Trigonal Y4Zn3Al from first principles

The starting structure is a guess, made by putting other elements into a known structure and scaling its cell.

r2SCAN: meta-GGA DFT (our DFT code), gave the structure
PBEsol: plane-wave DFT (our DFT code), relaxed for itself
MACE-MPA-0: machine-learned potential, relaxed for itself
TM: meta-GGA DFT (VASP), at the r2SCAN geometry

Computing times, on virtual CPUs of a shared AMD EPYC server
Method | k-points | One run
r2SCAN (our DFT code) | 9×9×9 | 80 s on 1 CPU
r2SCAN (VASP) | 9×9×9 | not given
PBEsol (our DFT code) | 9×9×9 | 48 s on 1 CPU
r2SCAN+SOC (our DFT code) | 9×9×9 | 72 s on 4 CPUs
TM (VASP) | 9×9×9 | not given
HSE06 (our DFT code) | 9×9×9 | 42 s on 16 CPUs
HSE12 (our DFT code) | 9×9×9 | 50 s on 16 CPUs
MACE-MPA-0 | n/a | under 1 s on 1 CPU
One run is the wall time to compute the 8-atom cell from scratch, at fixed geometry with those k-points, plus any analysis of its bands, orbitals and charges, which differs between methods.

TM is Tao and Mo's meta-GGA, which comes from an expansion of the density matrix. The density of states is a broadened average over interpolated bands, and can be 20% or more from the value at the Fermi level itself.

Method | Formation energy (eV/atom) | Bulk modulus (GPa) | Density of states within 0.4 eV of E_F (states/eV per atom) | Shear modulus (GPa)
r2SCAN | −0.422 | n/a | 0.69 | n/a
PBEsol | −0.379 | 67 | 0.81 | 39
MACE-MPA-0 | −0.386 | 59 | n/a | 34
TM | n/a | n/a | 0.76 | n/a

At 0 K, PBEsol finds no imaginary vibration at the zone centre.

The crystal is trigonal (R-3m). Its primitive cell in JSON:
{"lattice_angstrom": [[-5.0594, 0.0, 0.0], [2.5297, -4.3816, 0.0], [2.5297, 1.4605, 8.2687]], "species": ["Al", "Zn", "Zn", "Zn", "Y", "Y", "Y", "Y"], "fractional": [[0.0, 0.5, 0.5], [0.0, 0.0, 0.0], [0.4974, 0.2487, 0.7461], [0.5026, 0.7513, 0.2539], [0.2464, 0.1232, 0.3697], [0.7536, 0.8768, 0.6303], [0.7465, 0.3733, 0.1198], [0.2535, 0.6267, 0.8802]]}